Relaxed crystal structures

SnIrS4 (P63/mmc), relaxed in r2SCAN+rVV10:
{"group": "P6_3/mmc", "cell": {"a": 3.549, "c": 22.336}, "sites": [["Sn", "2c", "1/3", "2/3", 0.25], ["Ir", "2a", 0, 0, 0], ["S", "4e", 0, 0, 0.1781], ["S", "4f", "1/3", "2/3", 0.5533]]}

SnIrS4 (P2/m), relaxed in r2SCAN+rVV10:
{"group": "P2/m", "cell": {"a": 10.589, "b": 3.612, "c": 6.62, "beta": 99.94}, "sites": [["Sn", "1a", 0, 0, 0], ["Sn", "1g", 0.5, 0, 0.5], ["Ir", "2n", 0.2207, 0.5, 0.6046], ["S", "2m", 0.0933, 0, 0.4474], ["S", "2n", 0.1424, 0.5, 0.9151], ["S", "2n", 0.343, 0.5, 0.3356], ["S", "2m", 0.3511, 0, 0.7618]]}

SnIrS4 (P21/m), relaxed in r2SCAN+rVV10:
{"group": "P2_1/m", "cell": {"a": 45.536, "b": 3.623, "c": 5.682, "beta": 96.55}, "sites": [["Ir", "2e", 0.0337, 0.25, 0.9571], ["Ir", "2e", 0.0853, 0.75, 0.5181], ["Ir", "2e", 0.132, 0.25, 1.0617], ["Ir", "2e", 0.1841, 0.75, 0.5906], ["Sn", "2e", 0.2533, 0.25, 0.7593], ["Sn", "2e", 0.3233, 0.75, 0.8303], ["Sn", "2e", 0.394, 0.25, 0.9021], ["Sn", "2e", 0.4647, 0.75, 0.9676], ["S", "2e", -0.0038, 0.25, 0.2197], ["S", "2e", 0.0612, 0.75, 0.1181], ["S", "2e", 0.0538, 0.25, 0.596], ["S", "2e", 0.1029, 0.75, 0.9134], ["S", "2e", 0.1145, 0.25, 0.4249], ["S", "2e", 0.1566, 0.25, 0.7086], ["S", "2e", 0.1632, 0.75, 0.1938], ["S", "2e", 0.222, 0.75, 0.9311], ["S", "2e", 0.2103, 0.25, 0.4364], ["S", "2e", 0.2989, 0.25, 0.0654], ["S", "2e", 0.2778, 0.75, 0.5261], ["S", "2e", 0.37, 0.75, 0.135], ["S", "2e", 0.3475, 0.25, 0.6004], ["S", "2e", 0.441, 0.25, 0.2023], ["S", "2e", 0.4177, 0.75, 0.6681], ["S", "2e", 0.5117, 0.75, 0.267]]}

SnIrS4 (Pnma), relaxed in r2SCAN+rVV10:
{"group": "Pnma", "cell": {"a": 45.177, "b": 3.632, "c": 5.684}, "sites": [["Ir", "4c", 0.2268, 0.25, 0.3943], ["Ir", "4c", 0.1746, 0.75, 0.8747], ["Sn", "4c", 0.1053, 0.25, 0.9812], ["Sn", "4c", 0.0353, 0.75, 0.9918], ["S", "4c", 0.244, 0.25, 0.7734], ["S", "4c", 0.2021, 0.25, 0.0178], ["S", "4c", 0.1956, 0.75, 0.4971], ["S", "4c", 0.1368, 0.75, 0.1806], ["S", "4c", 0.1484, 0.25, 0.6971], ["S", "4c", 0.0601, 0.25, 0.2474], ["S", "4c", 0.0806, 0.75, 0.7268], ["S", "4c", 0.9893, 0.75, 0.2577]]}

SnIrS4 (C2/m), relaxed in r2SCAN+rVV10:
{"group": "C2/m", "cell": {"a": 6.258, "b": 10.742, "c": 8.971, "beta": 101.17}, "sites": [["Ir", "4g", 0, 0.3329, 0], ["Sn", "4i", 0.0605, 0, 0.2077], ["S", "4i", 0.4308, 0, 0.1549], ["S", "8j", 0.8479, 0.1935, 0.1558], ["S", "4i", 0.161, 0, 0.4818]]}

SnIrS4 (P-1), relaxed in r2SCAN+rVV10:
{"group": "P-1", "cell": {"a": 5.97, "b": 7.218, "c": 5.818, "alpha": 91.59, "beta": 89.59, "gamma": 93.36}, "sites": [["Ir", "2i", 0.2188, 0.098, 0.004], ["Sn", "2i", 0.2554, 0.6109, 0.0111], ["S", "2i", 0.0786, 0.8749, 0.2535], ["S", "2i", 0.5689, 0.1221, 0.2136], ["S", "2i", 0.0826, 0.3436, 0.2418], ["S", "2i", 0.6132, 0.659, 0.2398]]}

SnIrS4 (Pm), relaxed in r2SCAN+rVV10:
{"group": "Pm", "cell": {"a": 11.061, "b": 3.669, "c": 5.803, "beta": 97.12}, "sites": [["Ir", "1a", 0, 0, 0], ["Ir", "1b", 0.2034, 0.5, 0.5548], ["Sn", "1a", 0.4823, 0, 0.4824], ["Sn", "1b", 0.7647, 0.5, 0.4175], ["S", "1a", 0.095, 0, 0.3845], ["S", "1b", 0.1229, 0.5, 0.9114], ["S", "1b", 0.3512, 0.5, 0.2748], ["S", "1a", 0.3178, 0, 0.7477], ["S", "1a", 0.639, 0, 0.1982], ["S", "1b", 0.6143, 0.5, 0.7117], ["S", "1b", 0.8734, 0.5, 0.0636], ["S", "1a", 0.9171, 0, 0.6132]]}

SnIrS4 (C2/m), relaxed in r2SCAN+rVV10:
{"group": "C2/m", "cell": {"a": 12.565, "b": 3.61, "c": 10.82, "beta": 100.72}, "sites": [["Ir", "4i", 0.3596, 0, 0.0991], ["Sn", "4i", 0.7771, 0, 0.3652], ["S", "4i", 0.7382, 0, 0.1134], ["S", "4i", 0.9824, 0, 0.0916], ["S", "4i", 0.4084, 0, 0.3185], ["S", "4i", 0.141, 0, 0.3995]]}

SnIrS4 (C2/m), relaxed in r2SCAN+rVV10:
{"group": "C2/m", "cell": {"a": 14.507, "b": 3.615, "c": 10.628, "beta": 99.91}, "sites": [["Ir", "4i", 0.3461, 0, 0.9512], ["Sn", "4i", 0.7828, 0, 0.6464], ["S", "4i", 0.7437, 0, 0.879], ["S", "4i", 0.9396, 0, 0.0424], ["S", "4i", 0.3962, 0, 0.7531], ["S", "4i", 0.159, 0, 0.5651]]}

SnIrS4 (Pbcm), relaxed in r2SCAN+rVV10:
{"group": "Pbcm", "cell": {"a": 6.371, "b": 44.363, "c": 3.63}, "sites": [["Sn", "4d", 0.038, 0.0348, 0.25], ["Sn", "4d", 0.1613, 0.6868, 0.25], ["Ir", "4d", 0.1467, 0.3963, 0.25], ["Ir", "4d", 0.3217, 0.3145, 0.25], ["S", "4d", 0.0258, 0.3459, 0.25], ["S", "4d", 0.0789, 0.5904, 0.25], ["S", "4d", 0.1805, 0.2149, 0.25], ["S", "4d", 0.2194, 0.9833, 0.25], ["S", "4d", 0.2872, 0.4453, 0.25], ["S", "4d", 0.3614, 0.7851, 0.25], ["S", "4d", 0.3815, 0.1123, 0.25], ["S", "4d", 0.4603, 0.159, 0.25]]}

SnIrS4 (Pbcm), relaxed in r2SCAN:
{"group": "Pbcm", "cell": {"a": 6.43, "b": 45.173, "c": 3.642}, "sites": [["Sn", "4d", 0.037, 0.0344, 0.25], ["Sn", "4d", 0.1663, 0.6843, 0.25], ["Ir", "4d", 0.1427, 0.3975, 0.25], ["Ir", "4d", 0.3161, 0.317, 0.25], ["S", "4d", 0.0223, 0.3477, 0.25], ["S", "4d", 0.0794, 0.5892, 0.25], ["S", "4d", 0.1746, 0.2118, 0.25], ["S", "4d", 0.2166, 0.9837, 0.25], ["S", "4d", 0.2822, 0.4457, 0.25], ["S", "4d", 0.3675, 0.7884, 0.25], ["S", "4d", 0.3748, 0.1112, 0.25], ["S", "4d", 0.4539, 0.1571, 0.25]]}
